Relaxed surfaces of KTi2S4 (P21/m)

Miller indices refer to the conventional cell with roughly a = 6.0 Å, b = 6.9 Å, c = 8.1 Å, beta = 104.3°. A slab's termination, or an adsorbate's site, needn't be the most stable one. Unless it was free, the lattice is the bulk crystal's, which may come from another functional.

A (001) slab with H added as an adsorbate (1 H, 4 K, 16 S and 8 Ti atoms, net moment 4.8 μB), relaxed in r2SCAN with the first 15 atoms held:
29
Lattice="6.0176 0 0 0 6.9697 0 0 0 30.9335" pbc="T T F"
K 0.016 1.742 6.844
S 4.987 3.514 8.948
S 1.977 5.227 8.918
S 4.987 6.941 8.948
S 2.039 1.742 8.97
Ti 4.109 1.742 10.346
Ti 0.997 3.506 10.35
Ti 3.899 5.227 10.365
Ti 0.997 6.949 10.35
S 5.981 5.227 11.734
S 3.006 0.013 11.77
S 0.029 1.742 11.766
S 3.006 3.472 11.77
K 1.866 5.227 14.177
K 4.145 1.742 14.256
S 0.008 5.211 16.626
S 5.905 1.726 16.724
S 2.982 3.46 16.73
S 2.983 6.965 16.73
Ti 1.75 1.727 18.029
Ti 5.024 3.683 18.116
Ti 2.082 5.212 18.116
Ti 5.025 6.74 18.116
S 3.968 1.726 19.328
S 0.994 0.02 19.529
S 0.994 3.434 19.528
S 3.953 5.211 19.664
H 3.785 1.727 20.658
K 0.134 5.211 21.657

A (001) slab with H added as an adsorbate (1 H, 4 K, 16 S and 8 Ti atoms, net moment 4.8 μB), relaxed in r2SCAN with the first 15 atoms held:
29
Lattice="6.0176 0 0 0 6.9697 0 0 0 30.9335" pbc="T T F"
K 0.016 1.742 6.844
S 4.987 3.514 8.948
S 1.977 5.227 8.918
S 4.987 6.941 8.948
S 2.039 1.742 8.97
Ti 4.109 1.742 10.346
Ti 0.997 3.506 10.35
Ti 3.899 5.227 10.365
Ti 0.997 6.949 10.35
S 5.981 5.227 11.734
S 3.006 0.013 11.77
S 0.029 1.742 11.766
S 3.006 3.472 11.77
K 1.866 5.227 14.177
K 4.145 1.742 14.256
S 3.091 3.582 16.58
S 2.938 0.024 16.705
S 6 5.284 16.712
S 0.039 1.709 16.755
Ti 2.152 1.979 17.931
Ti 4.832 0.041 18.102
Ti 5.146 3.514 18.069
Ti 1.945 5.127 18.123
S 3.965 1.773 19.511
S 3.991 5.235 19.489
S 1.047 3.408 19.558
S 0.831 6.714 19.784
H 1.594 0.856 19.927
K 4.999 3.566 21.696

A (001) slab (4 K, 16 S and 8 Ti atoms, net moment 3.7 μB), relaxed in r2SCAN with the first 15 atoms held:
28
Lattice="6.0176 0 0 0 6.9697 0 0 0 30.9335" pbc="T T F"
K 0.016 1.742 6.844
S 4.987 3.514 8.948
S 1.977 5.227 8.918
S 4.987 6.941 8.948
S 2.039 1.742 8.97
Ti 4.109 1.742 10.346
Ti 0.997 3.506 10.35
Ti 3.899 5.227 10.365
Ti 0.997 6.949 10.35
S 5.981 5.227 11.734
S 3.006 0.013 11.77
S 0.029 1.742 11.766
S 3.006 3.472 11.77
K 1.866 5.227 14.177
K 4.145 1.742 14.256
S 0.044 1.743 16.692
S 3.022 3.5 16.663
S 6 5.228 16.673
S 3.021 6.958 16.662
Ti 5.031 0.022 18.084
Ti 2.113 1.744 18.063
Ti 5.034 3.467 18.083
Ti 1.938 5.229 18.089
S 1.044 0.031 19.483
S 4.049 1.744 19.508
S 1.044 3.456 19.484
S 3.993 5.229 19.47
K 0.005 5.228 21.589

A (001) slab with OH added as an adsorbate (1 H, 4 K, 1 O, 16 S and 8 Ti atoms, net moment 1.9 μB), relaxed in r2SCAN with the first 15 atoms held:
30
Lattice="6.0176 0 0 0 6.9697 0 0 0 30.9335" pbc="T T F"
K 0.016 1.742 6.844
S 4.987 3.514 8.948
S 1.977 5.227 8.918
S 4.987 6.941 8.948
S 2.039 1.742 8.97
Ti 4.109 1.742 10.346
Ti 0.997 3.506 10.35
Ti 3.899 5.227 10.365
Ti 0.997 6.949 10.35
S 5.981 5.227 11.734
S 3.006 0.013 11.77
S 0.029 1.742 11.766
S 3.006 3.472 11.77
K 1.866 5.227 14.177
K 4.145 1.742 14.256
S 0.039 1.734 16.671
S 3.021 3.482 16.68
S 0.003 5.205 16.674
S 3.04 6.944 16.673
Ti 2.015 1.707 18.086
Ti 5.038 3.474 18.096
Ti 1.991 5.233 18.13
Ti 5.093 6.954 18.095
S 4.031 1.735 19.465
S 1.023 3.462 19.475
S 4.036 5.206 19.476
S 1.036 6.966 19.473
H 1.416 1.298 21.783
O 1.225 0.379 22.009
K 4.625 0.017 22.074
